Relaxed point defects in Sc2S3 (Fddd)

Each is one defect in a periodic cell, named by the atoms that it adds and removes. Nearby atoms may have rearranged, and its site needn't be the most stable one. Unless it was free, the lattice is the bulk crystal's, which may come from another functional.

Bi in place of one S atom (BiS35Sc24, charge -1), loosely relaxed in r2SCAN:
60
Lattice="0 -10.4178 0 0 -5.2089 11.0604 -11.1209 -5.2089 0" pbc="T T T"
Sc -10.186 -14.341 0.909
S -10.112 -11.791 0.936
S -6.46 -11.664 0.895
Sc -6.478 -9.104 0.899
Sc -2.786 -3.903 0.919
S -2.707 -11.758 0.989
S -10.259 -6.482 0.97
S -6.43 -6.543 0.961
S -2.854 -6.455 0.96
S -8.4 -14.369 2.736
Sc -8.244 -11.798 2.701
Sc -4.599 -11.699 2.703
S -8.229 -9.111 2.711
S -4.68 -9.105 2.747
Sc -8.34 -6.533 2.7
Sc -0.929 -6.53 2.675
Sc -0.914 -11.735 2.818
S -0.858 -9.127 2.752
Sc -4.636 -6.499 2.801
S -4.57 -3.902 2.761
S -1.005 -3.901 2.754
S -6.359 -11.671 4.514
S -6.547 -6.56 4.542
S -2.75 -6.459 4.533
S -10.122 -16.914 4.552
Sc -10.211 -14.361 4.608
S -2.816 -11.766 4.556
Sc -6.474 -9.111 4.582
Sc -2.786 -3.906 4.614
Bi -10.024 -11.453 4.77
Sc -8.338 -16.915 6.44
Sc -4.628 -11.717 6.435
S -8.407 -14.368 6.521
S -4.59 -14.277 6.505
S -4.692 -9.161 6.497
S -0.896 -9.09 6.531
S -8.256 -9.039 6.515
Sc -1.057 -6.533 6.499
S -1.055 -3.927 6.557
Sc -6.512 -14.323 8.23
Sc -10.218 -9.141 8.238
S -10.129 -16.943 8.281
S -6.545 -16.921 8.281
S -6.43 -11.709 8.277
S -2.858 -11.718 8.3
Sc -6.48 -9.106 8.337
Sc -2.796 -9.125 8.256
Sc -10.212 -14.338 8.35
Sc -2.808 -14.323 8.363
S -10.306 -11.735 8.352
S -2.787 -6.517 8.366
Sc -8.335 -16.935 10.126
S -8.291 -14.375 10.077
S -0.875 -14.372 10.087
S -4.709 -14.256 10.07
Sc -4.654 -11.714 10.131
S -4.587 -9.158 10.086
S -8.404 -9.08 10.059
S -0.996 -9.085 10.087
Sc -0.946 -6.52 10.153

Bi in place of one S atom (BiS35Sc24, charge +1, atomic moments summing to 1.4 μB), loosely relaxed in r2SCAN:
60
Lattice="0 -10.4178 0 0 -5.2089 11.0604 -11.1209 -5.2089 0" pbc="T T T"
Sc -10.306 -14.311 0.789
Sc -6.45 -9.136 0.882
S -10.279 -6.441 0.946
Sc -2.793 -3.902 0.905
S -10.127 -11.78 1.002
S -2.729 -11.758 0.983
S -6.551 -11.666 0.981
S -6.409 -6.606 0.954
S -2.837 -6.463 0.974
Sc -8.397 -6.687 2.648
Sc -4.626 -11.68 2.717
Sc -0.942 -6.499 2.717
Bi -7.766 -14.321 2.754
Sc -0.932 -11.724 2.81
S -8.248 -9.112 2.759
S -4.681 -9.115 2.761
S -0.791 -9.109 2.762
Sc -4.621 -6.55 2.811
S -4.613 -3.903 2.758
S -1.011 -3.901 2.761
Sc -8.395 -11.536 2.87
S -10.118 -16.853 4.521
S -2.836 -11.765 4.546
S -6.551 -6.573 4.54
S -2.731 -6.468 4.549
S -10.278 -11.777 4.573
S -6.414 -11.631 4.571
Sc -6.451 -9.1 4.639
Sc -2.796 -3.906 4.615
Sc -10.293 -14.32 4.727
Sc -8.337 -16.93 6.444
Sc -4.639 -11.705 6.444
S -8.418 -14.361 6.498
S -4.59 -14.273 6.488
S -8.28 -9.065 6.499
S -4.691 -9.145 6.525
S -0.893 -9.071 6.532
Sc -0.961 -6.498 6.457
S -1.005 -3.945 6.489
Sc -6.496 -14.318 8.231
Sc -10.204 -9.106 8.198
S -10.131 -16.923 8.291
S -6.562 -16.926 8.295
Sc -2.813 -14.322 8.318
S -10.286 -11.714 8.294
S -6.426 -11.718 8.291
S -2.848 -11.721 8.29
Sc -2.812 -9.127 8.265
S -2.743 -6.514 8.288
Sc -10.2 -14.316 8.374
Sc -6.495 -9.119 8.355
S -0.894 -14.364 10.048
Sc -8.343 -16.929 10.141
S -8.282 -14.373 10.085
S -4.691 -14.297 10.058
Sc -4.64 -11.735 10.138
S -4.592 -9.166 10.096
S -8.428 -9.079 10.081
S -1.001 -9.077 10.089
Sc -0.968 -6.526 10.125

Bi in place of one S atom (BiS35Sc24, charge +3), loosely relaxed in r2SCAN:
60
Lattice="0 -10.4178 0 0 -5.2089 11.0604 -11.1209 -5.2089 0" pbc="T T T"
Sc -10.353 -14.305 0.723
S -2.729 -11.762 0.934
Sc -6.468 -9.127 0.86
S -2.833 -6.469 0.934
S -10.26 -6.408 0.923
Sc -2.779 -3.91 0.857
S -10.134 -11.804 0.973
S -6.608 -11.696 1.012
S -6.452 -6.554 0.974
Sc -4.584 -11.658 2.637
Sc -8.413 -6.679 2.604
S -0.816 -9.113 2.709
Sc -4.574 -6.559 2.745
Sc -0.951 -6.501 2.703
S -4.588 -3.902 2.728
S -1.006 -3.902 2.723
Sc -0.939 -11.728 2.78
Sc -8.442 -11.528 2.786
S -8.303 -9.097 2.751
S -4.718 -9.112 2.76
Bi -7.001 -14.26 4.197
S -10.119 -16.841 4.475
S -10.273 -11.813 4.544
S -2.849 -11.755 4.51
S -6.458 -11.634 4.519
S -6.609 -6.563 4.484
S -2.737 -6.464 4.528
Sc -6.479 -9.091 4.628
Sc -2.745 -3.896 4.604
Sc -10.416 -14.337 4.7
Sc -0.972 -6.495 6.447
Sc -8.427 -16.985 6.47
S -8.463 -14.379 6.479
S -4.567 -14.253 6.49
Sc -4.573 -11.689 6.48
S -8.299 -9.093 6.47
S -4.725 -9.137 6.479
S -0.927 -9.08 6.536
S -0.993 -3.943 6.481
Sc -10.204 -9.152 8.192
Sc -2.848 -9.092 8.248
S -10.169 -16.938 8.286
S -6.59 -16.94 8.252
Sc -6.475 -14.334 8.269
Sc -2.802 -14.32 8.313
S -10.283 -11.743 8.271
S -6.426 -11.735 8.258
S -2.84 -11.708 8.301
Sc -6.515 -9.135 8.342
S -2.761 -6.502 8.273
Sc -10.26 -14.329 8.409
S -0.914 -14.353 10.027
Sc -8.346 -16.942 10.115
S -8.29 -14.377 10.064
S -4.7 -14.294 10.074
Sc -4.656 -11.716 10.116
S -4.617 -9.156 10.083
S -8.435 -9.089 10.084
S -1.02 -9.067 10.072
Sc -0.971 -6.516 10.087

Bi in place of one S atom (BiS35Sc24, atomic moments summing to 0.7 μB), loosely relaxed in r2SCAN:
60
Lattice="0 -10.4178 0 0 -5.2089 11.0604 -11.1209 -5.2089 0" pbc="T T T"
Sc -10.173 -14.34 0.912
S -6.43 -11.661 0.871
Sc -6.474 -9.099 0.908
Sc -2.768 -3.91 0.925
S -10.106 -11.788 0.978
S -2.688 -11.773 1.001
S -10.247 -6.482 0.979
S -6.429 -6.54 0.972
S -2.849 -6.462 0.964
Sc -8.178 -11.802 2.67
Sc -4.581 -11.686 2.709
S -8.238 -9.122 2.729
Sc -0.968 -6.575 2.664
Sc -8.332 -6.533 2.703
S -8.403 -14.357 2.769
Sc -0.903 -11.76 2.828
S -4.677 -9.09 2.757
S -0.857 -9.131 2.76
Sc -4.638 -6.485 2.813
S -4.564 -3.889 2.755
S -0.969 -3.944 2.79
S -6.358 -11.675 4.52
S -6.542 -6.553 4.543
S -2.745 -6.473 4.544
S -10.124 -16.89 4.561
Sc -10.228 -14.358 4.605
S -2.812 -11.77 4.559
Sc -6.464 -9.109 4.594
Sc -2.799 -3.914 4.616
Bi -9.976 -11.347 4.827
Sc -8.319 -16.899 6.45
Sc -4.622 -11.703 6.443
S -8.429 -14.324 6.493
S -4.584 -14.262 6.516
S -4.685 -9.146 6.508
S -0.894 -9.064 6.526
S -8.24 -9.01 6.534
Sc -1.113 -6.523 6.545
S -1.063 -3.934 6.559
Sc -6.509 -14.293 8.23
Sc -10.214 -9.105 8.248
S -10.124 -16.916 8.282
S -6.544 -16.89 8.29
S -10.308 -11.712 8.324
S -6.43 -11.689 8.279
S -2.853 -11.706 8.311
Sc -2.798 -9.125 8.267
Sc -10.213 -14.309 8.356
Sc -2.81 -14.299 8.386
Sc -6.468 -9.082 8.354
S -2.805 -6.503 8.405
Sc -8.341 -16.913 10.129
S -8.288 -14.356 10.08
S -0.863 -14.361 10.101
S -4.72 -14.243 10.078
Sc -4.66 -11.699 10.136
S -8.4 -9.06 10.067
S -4.574 -9.146 10.106
S -0.989 -9.076 10.092
Sc -0.931 -6.509 10.167

Bi in place of one S atom (BiS35Sc24, charge +2, atomic moments summing to 0.7 μB), loosely relaxed in r2SCAN:
60
Lattice="0 -10.4178 0 0 -5.2089 11.0604 -11.1209 -5.2089 0" pbc="T T T"
Sc -10.35 -14.313 0.786
Sc -6.425 -9.211 0.872
S -6.38 -6.702 0.908
S -10.3 -6.433 0.913
Sc -2.773 -3.904 0.895
S -2.743 -11.755 0.992
S -2.815 -6.466 0.957
S -6.648 -11.931 1.113
S -10.105 -11.804 1.059
Sc -8.375 -6.688 2.507
Bi -7.511 -14.248 2.695
S -8.229 -9.1 2.74
Sc -0.953 -6.498 2.72
Sc -4.581 -11.682 2.773
Sc -0.928 -11.723 2.805
S -4.676 -9.13 2.75
S -0.806 -9.104 2.771
Sc -4.58 -6.566 2.777
S -4.568 -3.907 2.766
S -1.003 -3.897 2.768
Sc -8.446 -11.501 3.001
S -10.038 -16.772 4.429
S -6.601 -6.43 4.43
S -2.748 -6.472 4.55
S -10.319 -11.764 4.62
S -2.809 -11.763 4.569
S -6.403 -11.554 4.607
Sc -6.426 -9.037 4.646
Sc -2.779 -3.906 4.635
Sc -10.34 -14.288 4.756
Sc -8.35 -16.905 6.436
S -8.434 -14.337 6.492
S -4.601 -14.261 6.481
Sc -4.634 -11.69 6.457
S -4.695 -9.114 6.533
S -0.906 -9.078 6.547
S -8.275 -9.033 6.473
Sc -1.002 -6.502 6.484
S -1.006 -3.951 6.488
Sc -6.504 -14.321 8.228
Sc -10.209 -9.12 8.183
S -10.142 -16.922 8.276
S -6.585 -16.929 8.301
Sc -2.822 -14.326 8.311
S -10.301 -11.715 8.297
S -6.425 -11.722 8.295
S -2.839 -11.725 8.288
Sc -2.824 -9.129 8.279
S -2.777 -6.516 8.297
Sc -10.204 -14.301 8.391
Sc -6.508 -9.122 8.358
S -0.904 -14.353 10.036
Sc -8.39 -16.957 10.127
S -8.273 -14.415 10.11
S -4.694 -14.34 10.056
Sc -4.621 -11.755 10.12
S -4.604 -9.184 10.109
S -8.455 -9.098 10.083
S -1.003 -9.07 10.092
Sc -0.996 -6.517 10.116

Li in place of one Sc atom (LiS36Sc23), relaxed in r2SCAN:
60
Lattice="0 -10.4178 0 0 -5.2089 11.0604 -11.1209 -5.2089 0" pbc="T T T"
Li -10.195 -14.298 0.437
Sc -6.456 -9.125 0.911
Sc -2.806 -3.89 0.913
S -6.575 -11.704 1.023
S -2.69 -11.731 1.028
S -10.119 -11.61 0.954
S -10.265 -6.612 0.951
S -6.444 -6.555 0.991
S -2.822 -6.461 0.988
S -9.131 -14.318 2.646
S -0.138 -9.12 2.649
Sc -4.634 -11.718 2.733
Sc -8.433 -6.591 2.659
Sc -0.836 -6.427 2.661
Sc -0.839 -11.823 2.8
Sc -8.423 -11.614 2.798
S -8.264 -9.106 2.774
S -4.677 -9.113 2.772
Sc -4.632 -6.51 2.817
S -4.587 -3.906 2.77
S -1.001 -3.914 2.777
S -2.812 -11.769 4.537
S -6.455 -11.674 4.537
S -6.595 -6.521 4.5
S -2.672 -6.505 4.503
S -10.13 -16.902 4.618
S -10.257 -11.747 4.617
Sc -6.467 -9.1 4.631
Sc -2.799 -3.925 4.631
Sc -10.19 -14.321 4.952
Sc -4.631 -11.715 6.448
Sc -8.313 -16.943 6.465
S -4.577 -14.275 6.497
S -4.685 -9.155 6.494
S -8.272 -9.064 6.485
Sc -0.95 -6.486 6.467
S -0.99 -3.946 6.48
S -8.358 -14.356 6.573
S -0.903 -9.074 6.574
S -10.12 -16.921 8.301
S -6.529 -16.926 8.301
Sc -6.44 -14.346 8.281
Sc -2.751 -14.328 8.341
S -10.265 -11.73 8.304
S -6.406 -11.73 8.293
S -2.858 -11.709 8.294
Sc -10.196 -9.116 8.256
Sc -6.508 -9.109 8.342
Sc -2.827 -9.093 8.283
S -2.732 -6.512 8.303
Sc -10.189 -14.324 8.463
S -0.908 -14.353 10.011
S -8.356 -9.08 10.009
S -8.238 -14.379 10.096
S -4.667 -14.279 10.111
Sc -4.634 -11.718 10.138
S -4.594 -9.156 10.116
S -1.025 -9.056 10.092
Sc -8.358 -16.974 10.169
Sc -0.906 -6.46 10.175

Li in place of one Sc atom (LiS36Sc23, charge -2), relaxed in r2SCAN:
60
Lattice="0 -10.4178 0 0 -5.2089 11.0604 -11.1209 -5.2089 0" pbc="T T T"
Sc -10.194 -14.321 0.913
Sc -6.507 -9.132 0.873
Sc -2.758 -3.888 0.873
S -10.138 -11.762 0.986
S -6.555 -11.691 0.98
S -2.713 -11.749 0.984
S -6.42 -6.558 0.978
S -10.249 -6.463 0.984
S -2.845 -6.464 0.976
Sc -4.637 -11.719 2.691
Sc -8.338 -6.509 2.713
Sc -0.931 -6.512 2.714
S -8.417 -14.329 2.767
Sc -8.336 -11.736 2.817
Sc -0.928 -11.704 2.818
S -8.269 -9.123 2.768
S -4.701 -9.118 2.76
S -0.85 -9.11 2.765
Sc -4.631 -6.51 2.82
S -4.565 -3.902 2.757
S -0.998 -3.898 2.77
S -10.135 -16.892 4.547
S -10.254 -11.764 4.545
S -2.849 -11.766 4.544
S -6.421 -11.68 4.546
S -6.548 -6.572 4.539
S -2.717 -6.457 4.541
Sc -6.479 -9.117 4.618
Sc -2.787 -3.912 4.619
Sc -10.195 -14.327 4.694
Sc -8.374 -16.906 6.486
S -8.347 -14.397 6.452
S -4.572 -14.266 6.517
Sc -4.633 -11.714 6.453
S -4.693 -9.163 6.514
S -8.259 -9.068 6.5
S -0.917 -9.037 6.455
Sc -0.883 -6.528 6.49
S -1.005 -3.948 6.497
Sc -6.571 -14.326 8.237
Sc -10.196 -9.114 8.246
Sc -2.698 -9.121 8.238
S -10.138 -16.988 8.279
S -6.55 -16.933 8.298
Li -10.183 -14.362 8.301
Sc -2.775 -14.339 8.346
S -10.249 -11.655 8.281
S -6.421 -11.717 8.292
S -2.844 -11.732 8.292
Sc -6.485 -9.108 8.348
S -2.715 -6.516 8.295
Sc -8.398 -16.892 10.089
S -8.252 -14.38 10.109
S -0.878 -14.381 10.101
S -4.691 -14.27 10.063
Sc -4.633 -11.717 10.132
S -4.574 -9.166 10.069
S -8.388 -9.061 10.096
S -1.019 -9.063 10.108
Sc -0.868 -6.552 10.088

Ge in place of one S atom (GeS35Sc24, charge -2), loosely relaxed in r2SCAN:
60
Lattice="0 -10.4178 0 0 -5.2089 11.0604 -11.1209 -5.2089 0" pbc="T T T"
Sc -10.194 -14.33 0.916
S -10.131 -11.786 0.93
S -6.517 -11.666 0.939
Sc -6.491 -9.115 0.915
Sc -2.764 -3.908 0.928
S -2.722 -11.764 0.982
S -6.425 -6.552 0.968
S -10.255 -6.473 0.97
S -2.838 -6.457 0.973
S -8.392 -14.363 2.72
Sc -4.638 -11.708 2.703
S -8.253 -9.103 2.74
S -0.873 -9.132 2.734
Sc -8.343 -6.515 2.711
Sc -0.876 -6.518 2.749
Sc -8.348 -11.768 2.8
Sc -0.915 -11.704 2.816
S -4.697 -9.11 2.76
Sc -4.617 -6.501 2.8
S -4.566 -3.9 2.757
S -1 -3.881 2.762
S -10.122 -16.874 4.55
S -6.394 -11.674 4.543
S -6.541 -6.568 4.547
Sc -10.202 -14.283 4.596
S -2.837 -11.77 4.552
Sc -6.498 -9.121 4.599
S -2.763 -6.455 4.55
Sc -2.772 -3.912 4.61
Ge -10.151 -11.636 4.652
Sc -8.343 -16.913 6.436
Sc -4.634 -11.714 6.435
Sc -0.948 -6.526 6.412
S -8.39 -14.368 6.524
S -4.586 -14.274 6.503
S -4.694 -9.158 6.502
S -8.266 -9.056 6.51
S -0.881 -9.095 6.53
S -1.022 -3.923 6.528
Sc -6.502 -14.324 8.239
Sc -10.206 -9.147 8.218
Sc -2.774 -9.107 8.242
S -10.124 -16.939 8.281
S -6.547 -16.925 8.289
Sc -10.203 -14.333 8.335
Sc -2.79 -14.34 8.343
S -10.279 -11.728 8.335
S -6.417 -11.71 8.295
S -2.858 -11.719 8.295
Sc -6.481 -9.102 8.344
S -2.738 -6.517 8.321
S -8.288 -14.373 10.082
S -0.872 -14.373 10.068
S -4.701 -14.271 10.074
Sc -4.63 -11.722 10.148
S -4.576 -9.162 10.08
S -8.406 -9.079 10.059
S -0.985 -9.076 10.082
Sc -0.944 -6.514 10.141
Sc -8.342 -16.935 10.151

Ge in place of one S atom (GeS35Sc24, atomic moments summing to 1.1 μB), relaxed in r2SCAN:
60
Lattice="0 -10.4178 0 0 -5.2089 11.0604 -11.1209 -5.2089 0" pbc="T T T"
Sc -10.221 -14.335 0.863
Sc -6.474 -9.122 0.909
Sc -2.792 -3.904 0.912
S -10.141 -11.777 0.981
S -2.728 -11.762 0.986
S -6.552 -11.673 0.982
S -6.42 -6.574 0.965
S -10.283 -6.476 0.962
S -2.846 -6.463 0.978
Sc -4.643 -11.712 2.717
Sc -8.382 -6.598 2.683
Sc -0.933 -6.507 2.713
Ge -8.078 -14.328 2.766
Sc -0.927 -11.723 2.82
Sc -8.376 -11.63 2.847
S -8.261 -9.114 2.764
S -4.694 -9.118 2.765
S -0.805 -9.114 2.766
Sc -4.642 -6.521 2.815
S -4.591 -3.908 2.763
S -1.009 -3.905 2.766
S -2.845 -11.766 4.55
S -6.553 -6.563 4.548
S -2.731 -6.465 4.549
S -10.141 -16.87 4.551
S -10.284 -11.754 4.568
S -6.42 -11.658 4.568
Sc -6.474 -9.11 4.622
Sc -2.795 -3.906 4.617
Sc -10.214 -14.31 4.662
Sc -8.34 -16.922 6.44
Sc -4.639 -11.712 6.445
Sc -0.943 -6.508 6.45
S -8.396 -14.358 6.506
S -4.581 -14.275 6.508
S -4.689 -9.153 6.515
S -8.282 -9.06 6.509
S -0.868 -9.069 6.517
S -0.996 -3.949 6.507
Sc -6.491 -14.326 8.244
Sc -10.201 -9.114 8.232
S -10.127 -16.929 8.295
S -6.56 -16.93 8.297
Sc -2.793 -14.322 8.339
S -10.273 -11.72 8.297
S -6.426 -11.722 8.294
S -2.847 -11.72 8.296
Sc -6.485 -9.117 8.349
Sc -2.791 -9.121 8.251
S -2.728 -6.511 8.296
Sc -10.195 -14.323 8.355
S -8.282 -14.373 10.086
S -0.873 -14.369 10.075
S -4.692 -14.289 10.074
Sc -4.643 -11.729 10.145
S -4.58 -9.163 10.085
S -8.4 -9.076 10.081
S -0.993 -9.073 10.08
Sc -0.945 -6.516 10.142
Sc -8.342 -16.93 10.152

Ge in place of one S atom (GeS35Sc24, charge +2), relaxed in r2SCAN:
60
Lattice="0 -10.4178 0 0 -5.2089 11.0604 -11.1209 -5.2089 0" pbc="T T T"
Sc -10.344 -14.312 0.864
Sc -6.475 -9.141 0.9
Sc -2.772 -3.91 0.94
S -10.139 -11.782 1.035
S -2.736 -11.762 1.005
S -6.619 -11.744 1.031
S -6.465 -6.553 0.998
S -2.854 -6.474 1.009
S -10.273 -6.433 0.989
Ge -7.041 -3.947 1.219
Sc -8.402 -6.641 2.717
Sc -0.947 -6.508 2.741
Sc -4.613 -11.697 2.762
Sc -0.939 -11.732 2.825
S -8.296 -9.119 2.764
S -4.725 -9.116 2.766
S -0.814 -9.115 2.815
S -4.623 -3.905 2.768
S -1.008 -3.907 2.801
Sc -8.401 -11.577 2.886
Sc -4.62 -6.531 2.86
S -10.118 -16.839 4.545
S -6.598 -6.54 4.527
S -10.262 -11.819 4.59
S -2.852 -11.767 4.577
S -6.458 -11.676 4.564
S -2.739 -6.465 4.581
Sc -2.804 -3.907 4.646
Sc -6.474 -9.107 4.66
Sc -10.323 -14.337 4.782
Sc -8.343 -16.918 6.468
S -8.434 -14.352 6.509
S -4.608 -14.274 6.516
Sc -4.653 -11.714 6.471
S -8.29 -9.056 6.537
S -4.702 -9.145 6.516
Sc -0.968 -6.49 6.487
S -1.001 -3.943 6.511
S -0.905 -9.07 6.55
Sc -6.512 -14.317 8.249
Sc -10.246 -9.115 8.217
S -10.157 -16.929 8.305
S -6.583 -16.925 8.334
Sc -2.819 -14.329 8.345
S -10.282 -11.705 8.316
S -6.431 -11.714 8.323
S -2.852 -11.729 8.307
Sc -6.474 -9.112 8.34
Sc -2.805 -9.113 8.282
S -2.748 -6.517 8.317
Sc -10.205 -14.302 8.4
Sc -8.411 -16.88 10.136
S -0.902 -14.355 10.077
S -8.295 -14.345 10.115
S -4.718 -14.284 10.099
Sc -4.608 -11.725 10.134
S -4.579 -9.165 10.113
S -1.003 -9.072 10.104
S -8.408 -9.061 10.151
Sc -0.959 -6.515 10.154

Ge in place of one S atom (GeS35Sc24, charge +4), relaxed in r2SCAN:
60
Lattice="0 -10.4178 0 0 -5.2089 11.0604 -11.1209 -5.2089 0" pbc="T T T"
Sc -10.467 -14.297 0.735
Sc -6.433 -9.152 0.867
S -2.729 -11.769 1.013
S -6.438 -6.573 1.004
S -2.844 -6.463 1.01
S -10.232 -6.372 0.982
Ge -6.44 -3.91 0.952
Sc -2.706 -3.911 0.99
S -10.049 -11.859 1.104
S -6.578 -11.717 1.054
Sc -8.399 -6.734 2.712
Sc -0.932 -11.719 2.827
Sc -4.578 -11.643 2.79
S -8.283 -9.13 2.759
S -4.702 -9.105 2.774
S -0.788 -9.113 2.8
Sc -0.938 -6.509 2.759
S -4.63 -3.892 2.757
S -0.973 -3.904 2.821
Sc -4.589 -6.564 2.879
Sc -8.376 -11.519 2.964
S -10.102 -16.824 4.52
S -6.614 -6.515 4.499
S -10.259 -11.849 4.62
S -2.826 -11.759 4.595
S -6.447 -11.655 4.575
S -2.73 -6.458 4.59
Sc -6.444 -9.077 4.677
Sc -2.776 -3.895 4.667
Sc -10.435 -14.354 4.865
Sc -8.363 -16.903 6.467
S -8.475 -14.344 6.5
S -4.633 -14.272 6.482
Sc -4.653 -11.713 6.49
S -8.331 -9.058 6.474
Sc -0.987 -6.484 6.512
S -1.024 -3.936 6.507
S -4.722 -9.135 6.556
S -0.979 -9.076 6.612
Sc -6.546 -14.32 8.225
Sc -10.248 -9.108 8.173
S -10.173 -16.926 8.312
S -6.594 -16.937 8.315
Sc -2.869 -14.336 8.305
S -10.305 -11.707 8.328
S -6.444 -11.724 8.327
S -2.877 -11.691 8.339
Sc -6.586 -9.133 8.291
Sc -2.836 -9.096 8.296
S -2.789 -6.518 8.331
Sc -10.203 -14.306 8.427
S -0.967 -14.348 10.024
Sc -8.402 -16.905 10.117
S -8.296 -14.365 10.134
S -4.726 -14.324 10.077
Sc -4.628 -11.791 10.142
S -8.448 -9.075 10.112
S -1.036 -9.076 10.114
Sc -0.99 -6.528 10.142
S -4.774 -9.162 10.264

Ge in place of one S atom (GeS35Sc24, charge -1, atomic moments summing to 0.6 μB), loosely relaxed in r2SCAN:
60
Lattice="0 -10.4178 0 0 -5.2089 11.0604 -11.1209 -5.2089 0" pbc="T T T"
Sc -10.192 -14.322 0.904
S -10.121 -11.78 0.922
S -6.502 -11.662 0.912
Sc -6.487 -9.111 0.903
Sc -2.781 -3.896 0.912
S -2.717 -11.752 0.984
S -6.437 -6.552 0.962
S -10.264 -6.464 0.971
S -2.853 -6.447 0.954
S -8.4 -14.347 2.731
Sc -8.302 -11.764 2.749
Sc -4.634 -11.695 2.697
S -8.267 -9.116 2.736
S -4.696 -9.101 2.75
Sc -8.351 -6.517 2.703
Sc -0.924 -6.487 2.679
Sc -0.923 -11.7 2.816
S -0.847 -9.088 2.763
Sc -4.634 -6.495 2.798
S -4.568 -3.891 2.751
S -0.991 -3.877 2.754
S -10.126 -16.868 4.548
S -2.836 -11.768 4.546
S -6.392 -11.677 4.531
S -6.554 -6.569 4.538
S -2.76 -6.456 4.53
Sc -10.183 -14.293 4.613
Ge -10.14 -11.626 4.642
Sc -6.493 -9.125 4.588
Sc -2.779 -3.913 4.601
Sc -8.351 -16.92 6.435
Sc -4.637 -11.711 6.429
Sc -0.994 -6.534 6.442
S -8.392 -14.372 6.518
S -4.578 -14.27 6.496
S -4.7 -9.155 6.492
S -8.285 -9.075 6.489
S -0.879 -9.087 6.515
S -1.005 -3.954 6.512
Sc -6.498 -14.33 8.228
Sc -10.205 -9.138 8.227
Sc -2.788 -9.114 8.236
S -10.135 -16.935 8.275
S -6.549 -16.937 8.272
Sc -10.2 -14.328 8.338
Sc -2.791 -14.323 8.34
S -10.288 -11.724 8.326
S -6.427 -11.716 8.28
S -2.854 -11.72 8.288
Sc -6.49 -9.113 8.33
S -2.756 -6.516 8.326
Sc -8.343 -16.934 10.125
S -8.281 -14.371 10.072
S -0.875 -14.37 10.07
S -4.7 -14.27 10.065
Sc -4.647 -11.719 10.127
S -4.582 -9.163 10.072
S -8.403 -9.078 10.058
S -0.994 -9.076 10.073
Sc -0.942 -6.515 10.14

Ge in place of one S atom (GeS35Sc24, charge +1, atomic moments summing to 1.7 μB), relaxed in r2SCAN:
60
Lattice="0 -10.4178 0 0 -5.2089 11.0604 -11.1209 -5.2089 0" pbc="T T T"
Sc -10.262 -14.316 0.823
Sc -6.457 -9.125 0.891
Sc -2.792 -3.902 0.916
S -10.121 -11.785 1
S -2.728 -11.759 0.985
S -6.572 -11.676 1.001
S -6.442 -6.566 0.981
S -2.845 -6.463 0.98
S -10.262 -6.443 0.967
Sc -4.634 -11.701 2.717
Sc -8.384 -6.659 2.683
Sc -0.936 -6.508 2.717
Ge -7.869 -14.325 2.753
Sc -0.937 -11.727 2.815
Sc -8.382 -11.574 2.848
S -8.279 -9.117 2.766
S -4.698 -9.112 2.766
S -0.794 -9.116 2.764
Sc -4.632 -6.524 2.817
S -4.606 -3.902 2.763
S -1.003 -3.907 2.766
S -10.122 -16.859 4.532
S -6.575 -6.559 4.53
S -2.726 -6.473 4.55
S -10.261 -11.786 4.564
S -2.845 -11.769 4.551
S -6.445 -11.666 4.551
Sc -6.459 -9.108 4.641
Sc -2.796 -3.911 4.613
Sc -10.259 -14.327 4.703
Sc -4.642 -11.716 6.449
Sc -8.341 -16.923 6.456
S -8.409 -14.36 6.505
S -4.586 -14.275 6.502
S -4.694 -9.154 6.511
S -8.279 -9.063 6.502
S -0.877 -9.071 6.523
Sc -0.948 -6.498 6.459
S -0.998 -3.947 6.5
Sc -6.497 -14.323 8.241
Sc -10.2 -9.111 8.217
S -10.134 -16.926 8.296
S -6.555 -16.93 8.298
Sc -2.801 -14.323 8.332
S -10.275 -11.717 8.298
S -6.428 -11.721 8.295
S -2.855 -11.719 8.294
Sc -2.8 -9.118 8.259
S -2.734 -6.512 8.295
Sc -10.196 -14.318 8.371
Sc -6.491 -9.121 8.352
Sc -8.344 -16.931 10.137
S -8.28 -14.373 10.093
S -0.879 -14.37 10.069
S -4.697 -14.286 10.079
Sc -4.641 -11.723 10.139
S -4.586 -9.162 10.093
S -8.41 -9.077 10.081
S -0.998 -9.079 10.088
Sc -0.952 -6.528 10.134

Ge in place of one S atom (GeS35Sc24, charge +3, atomic moments summing to 0.5 μB), loosely relaxed in r2SCAN:
60
Lattice="0 -10.4178 0 0 -5.2089 11.0604 -11.1209 -5.2089 0" pbc="T T T"
Sc -10.372 -14.312 0.808
Sc -6.452 -9.143 0.869
Sc -2.752 -3.906 0.942
S -2.726 -11.759 1.002
S -6.588 -11.73 1.026
S -6.45 -6.559 0.989
S -2.848 -6.466 1
S -10.247 -6.414 0.975
S -10.092 -11.819 1.055
Ge -6.828 -3.932 1.125
Sc -8.392 -6.673 2.708
Sc -0.941 -6.507 2.738
S -4.634 -3.899 2.749
Sc -4.587 -11.673 2.765
Sc -0.93 -11.728 2.818
S -8.286 -9.123 2.753
S -4.714 -9.11 2.755
S -0.792 -9.116 2.796
S -1.001 -3.906 2.798
Sc -8.379 -11.558 2.907
Sc -4.601 -6.544 2.86
S -10.105 -16.832 4.526
S -6.599 -6.53 4.507
S -10.255 -11.833 4.591
S -2.833 -11.766 4.576
S -6.449 -11.666 4.554
S -2.733 -6.463 4.576
Sc -2.796 -3.904 4.643
Sc -6.454 -9.093 4.657
Sc -10.377 -14.344 4.819
Sc -8.347 -16.91 6.46
S -8.453 -14.347 6.499
S -4.607 -14.266 6.504
Sc -4.648 -11.707 6.466
S -8.297 -9.058 6.504
S -4.701 -9.133 6.523
Sc -0.975 -6.49 6.49
S -1.012 -3.94 6.503
S -0.941 -9.074 6.579
Sc -6.526 -14.312 8.23
Sc -10.241 -9.116 8.178
S -10.157 -16.933 8.305
S -6.582 -16.925 8.316
Sc -2.831 -14.325 8.333
S -10.29 -11.707 8.316
S -6.432 -11.715 8.308
S -2.859 -11.709 8.309
Sc -6.504 -9.118 8.308
Sc -2.835 -9.096 8.305
S -2.761 -6.508 8.32
Sc -10.205 -14.305 8.405
Sc -8.398 -16.889 10.117
S -8.294 -14.354 10.116
S -4.718 -14.299 10.082
S -0.904 -14.348 10.057
Sc -4.613 -11.747 10.125
S -8.404 -9.069 10.127
S -1.013 -9.068 10.105
Sc -0.971 -6.516 10.145
S -4.68 -9.168 10.186
